Relaxed structures from a DFT study of the aqueous equilibrium [Sb(OH)3] + C6H8O7 ⇌ [Sb(C6H6O7)(OH)(H2O)] + H2O; ligand, in any protonation state: citrate

They can include metastable forms and fragments. Learned potentials proposed many of the starting structures.

A dissolved species (6 C, 9 H, 9 O and 1 Sb atoms, singlet), relaxed in B3LYP-D4 in a continuum of water:
25
pbc="F F F"
Sb 2.151 -0.292 0.381
O 0.36 0.368 -0.323
C -0.732 -0.087 0.474
C -2.018 -0.009 -0.365
C -1.969 -0.714 -1.707
O -2.922 -1.304 -2.186
O -0.829 -0.614 -2.385
C -0.877 0.811 1.717
C 0.336 0.984 2.622
O 1.528 0.642 2.201
O 0.181 1.483 3.736
C -0.453 -1.548 0.932
O 0.808 -1.874 0.949
O -1.356 -2.299 1.279
H -2.869 -0.396 0.207
H -2.213 1.054 -0.582
H -1.136 1.824 1.364
H -1.716 0.466 2.339
O 2.161 -1.624 -1.766
O 2.632 1.976 -0.472
H -0.155 -0.152 -1.805
H 2.491 -1.098 -2.514
H 1.278 -1.925 -2.039
H 1.9 2.323 -1.011
H 3.417 2.003 -1.045

A dissolved species (6 C, 9 H, 9 O and 1 Sb atoms, singlet), relaxed in B3LYP-D4 in a continuum of water:
25
pbc="F F F"
Sb -1.79 -1.533 -0.877
O -0.017 -0.654 -0.506
C -0.02 0.728 -0.221
C 1.247 1.345 -0.813
C 1.341 1.205 -2.313
O 0.402 0.956 -3.043
O 2.548 1.41 -2.854
C -0.073 0.964 1.327
C 0.674 -0.119 2.08
O 0 -1.218 2.39
O 1.846 -0.011 2.412
C -1.303 1.392 -0.784
O -2.263 0.56 -1.068
O -1.407 2.611 -0.874
H 1.286 2.423 -0.585
H 2.131 0.89 -0.342
H -1.119 0.965 1.662
H 0.373 1.936 1.568
O -2.303 -1.392 1.087
O -0.316 -3.365 -0.15
H 3.227 1.594 -2.18
H -0.919 -1.25 1.98
H -2.856 -2.138 1.375
H -0.808 -4.181 0.045
H 0.119 -3.118 0.685

A dissolved species (6 C, 7 H, 8 O and 1 Sb atoms, singlet), relaxed in B3LYP-D4 in a continuum of water:
22
pbc="F F F"
Sb 1.212 -2.026 -1.001
O 0.983 -0.216 -0.176
C -0.357 -0.006 0.251
C -0.374 1.141 1.256
C 0.44 0.871 2.496
O 0.813 -0.227 2.867
O 0.698 1.988 3.181
C -1.226 0.365 -0.972
C -1.276 -0.609 -2.144
O -0.374 -1.565 -2.267
O -2.145 -0.478 -2.998
C -0.927 -1.315 0.868
O -1.911 -1.314 1.598
O -0.317 -2.398 0.472
H -1.407 1.347 1.579
H -0.005 2.057 0.775
H -0.832 1.309 -1.384
H -2.263 0.559 -0.663
O 2.415 -0.688 -2.641
H 1.192 1.769 3.995
H 2.284 0.264 -2.485
H 3.377 -0.828 -2.606

A dissolved species (6 C, 7 H, 8 O and 1 Sb atoms, singlet), relaxed in B3LYP-D4 in a continuum of water:
22
pbc="F F F"
Sb 2.511 0.807 -0.859
O 1.081 0.544 0.54
C -0.059 -0.182 0.125
C -0.023 -1.597 0.734
C 1.213 -2.388 0.395
O 2.12 -2.009 -0.33
O 1.223 -3.584 0.978
C -1.313 0.539 0.634
C -1.462 1.945 0.114
O -0.911 2.391 -0.878
O -2.304 2.669 0.85
C -0.111 -0.306 -1.427
O 0.958 0.093 -2.069
O -1.085 -0.781 -1.993
H -0.901 -2.182 0.42
H -0.078 -1.515 1.831
H -1.299 0.562 1.733
H -2.219 -0.015 0.339
O 1.999 2.708 -1.201
H 2.038 -4.065 0.735
H -2.405 3.559 0.458
H 1.028 2.807 -1.126

A dissolved species with 12 outer waters (6 C, 31 H, 20 O and 1 Sb atoms, singlet), relaxed in B3LYP-D4 in a continuum of water:
58
pbc="F F F"
Sb 1.552 -0.435 0.521
O -0.343 -0.342 1.24
C -1.303 -1.201 0.656
C -1.594 -2.375 1.608
C -0.388 -3.18 2.024
O 0.77 -2.893 1.701
O -0.687 -4.203 2.781
C -2.597 -0.405 0.443
C -2.451 0.769 -0.495
O -1.507 0.902 -1.274
O -3.442 1.624 -0.425
C -0.801 -1.766 -0.703
O 0.451 -1.545 -0.975
O -1.55 -2.408 -1.433
H -2.335 -3.062 1.171
H -2.046 -1.977 2.532
H -2.968 -0.045 1.413
H -3.381 -1.057 0.027
O 1.219 1.238 -0.596
H 0.132 -4.736 3.097
H -3.331 2.395 -1.1
H 0.303 1.171 -0.948
O 0.446 3.667 0.327
H 1.159 4.248 0.633
H 0.889 2.828 0.04
O -1.101 0.739 -4.061
H -1.406 0.837 -3.138
H -0.343 0.11 -3.985
O 3.13 -4.298 2.112
H 3.734 -3.719 2.602
H 2.35 -3.737 1.907
O 1.145 -0.86 -3.638
H 1.758 -0.112 -3.47
H 0.926 -1.191 -2.742
O -0.713 4.474 -2.086
H -0.231 3.959 -2.781
H -0.292 4.219 -1.234
O 0.511 3.011 -4.074
H -0.109 2.248 -4.156
H 1.327 2.596 -3.717
O 1.81 1.006 2.505
H 2.553 1.624 2.41
H 0.985 1.558 2.621
O 2.018 -1.4 4.072
H 1.978 -0.513 3.664
H 1.664 -1.985 3.381
O -3.242 3.601 -2.051
H -2.295 3.926 -2.086
H -3.454 3.328 -2.957
O 1.31 -5.585 3.674
H 1.232 -6.522 3.435
H 2.097 -5.247 3.177
O 2.552 1.471 -2.926
H 3.503 1.625 -2.822
H 2.176 1.416 -2.009
O -0.613 2.138 2.43
H -0.391 2.778 1.718
H -0.768 1.29 1.958

A dissolved species with 12 outer waters (6 C, 33 H, 21 O and 1 Sb atoms, singlet), relaxed in B3LYP-D4 in a continuum of water:
61
pbc="F F F"
Sb -1.321 -1.281 -1.209
O -0.351 -0.417 0.342
C -0.608 0.939 0.623
C 0.578 1.801 0.159
C 0.912 1.659 -1.305
O 0.207 1.051 -2.109
O 2.019 2.235 -1.717
C -0.828 1.105 2.154
C 0.173 0.28 2.937
O -0.222 -0.912 3.354
O 1.308 0.669 3.18
C -1.92 1.407 -0.062
O -2.51 0.537 -0.8
O -2.35 2.551 0.14
H 0.385 2.867 0.357
H 1.472 1.534 0.742
H -1.846 0.789 2.408
H -0.705 2.159 2.431
O -2.716 -2.159 0.003
O -0.007 -3.053 -0.579
H 2.593 2.679 -0.987
H -1.177 -1.159 3.073
H -2.759 -3.119 -0.141
H 0.898 -2.937 -0.998
H 0.142 -3.176 0.409
O -5.211 -1.016 0.23
H -5.856 -1.739 0.256
H -4.338 -1.457 0.09
O 3.643 3.378 -0.118
H 4.441 3.348 -0.712
H 3.873 2.847 0.661
O 2.313 -2.619 -1.804
H 2.066 -1.951 -2.499
H 2.925 -2.154 -1.213
O -3.986 2.678 2.439
H -4.772 3.209 2.241
H -3.441 2.721 1.625
O 3.816 2.469 -3.919
H 3.066 2.352 -3.305
H 3.915 1.591 -4.349
O 1.536 -0.871 -3.717
H 1.126 -0.099 -3.278
H 2.321 -0.531 -4.198
O -2.563 -1.711 2.667
H -2.567 -1.856 1.685
H -3.307 -1.072 2.823
O -4.676 -0.01 2.766
H -4.961 -0.306 1.87
H -4.433 0.939 2.656
O -1.926 -4.343 3.163
H -2.301 -3.432 3.145
H -1.836 -4.563 4.102
O 0.434 -3.449 2.011
H 0.492 -2.575 2.438
H -0.367 -3.856 2.423
O 5.595 3.286 -1.997
H 5.045 2.933 -2.743
H 6.279 2.616 -1.845
O 3.867 -0.07 -5.08
H 4.62 -0.643 -4.867
H 3.802 -0.092 -6.049

A dissolved species with 12 outer waters (6 C, 35 H, 22 O and 1 Sb atoms, singlet), relaxed in B3LYP-D4 in a continuum of water:
64
pbc="F F F"
Sb -0.413 -0.881 -0.443
O 0.657 0.707 0.315
C -0.069 1.832 0.762
C 0.723 3.096 0.413
C 1.113 3.116 -1.048
O 0.293 2.879 -1.934
O 2.354 3.41 -1.361
C -0.331 1.756 2.303
C 0.807 1.083 3.036
O 0.774 -0.237 3.113
O 1.729 1.694 3.563
C -1.473 1.837 0.113
O -1.852 0.698 -0.374
O -2.196 2.833 0.128
H 0.103 3.985 0.605
H 1.604 3.16 1.056
H -1.246 1.179 2.492
H -0.465 2.768 2.704
O -0.888 -1.387 1.494
O 1.636 -2.37 0.138
H 3.004 3.427 -0.565
H 0.066 -0.674 2.516
H -0.765 -2.361 1.586
H 1.142 -3.135 0.511
H 2.204 -2.058 0.882
O -2.811 -1.939 -0.822
H -3.271 -1.803 0.04
H -2.597 -2.901 -0.896
O 3.158 -1.453 2.27
H 3.66 -2.054 2.84
H 2.428 -1.097 2.816
O -0.293 -4.091 1.182
H -0.836 -4.354 0.399
H -0.255 -4.864 1.765
O -0.165 -3.515 -3.076
H -0.073 -4.092 -3.848
H -0.49 -2.645 -3.436
O 4.099 3.196 0.509
H 3.965 2.214 0.568
H 3.817 3.543 1.39
O 3.397 0.588 0.356
H 3.547 -0.085 1.048
H 2.414 0.665 0.321
O -3.608 -1.2 1.71
H -3.929 -1.866 2.337
H -2.624 -1.211 1.8
O -3.438 -0.346 -2.933
H -3.325 -0.957 -2.163
H -4.179 -0.706 -3.442
O 1 0.692 -3.531
H 1.4 1.011 -4.354
H 0.753 1.506 -3.041
O -0.998 -1.136 -4.077
H -0.33 -0.444 -3.862
H -1.85 -0.811 -3.708
O -1.745 -4.422 -1.104
H -2.215 -5.226 -1.372
H -1.169 -4.163 -1.876
O -4.074 2.295 -2.046
H -3.489 2.484 -1.285
H -3.836 1.384 -2.322
O 3.116 4.048 2.96
H 2.563 3.275 3.21
H 3.773 4.124 3.668
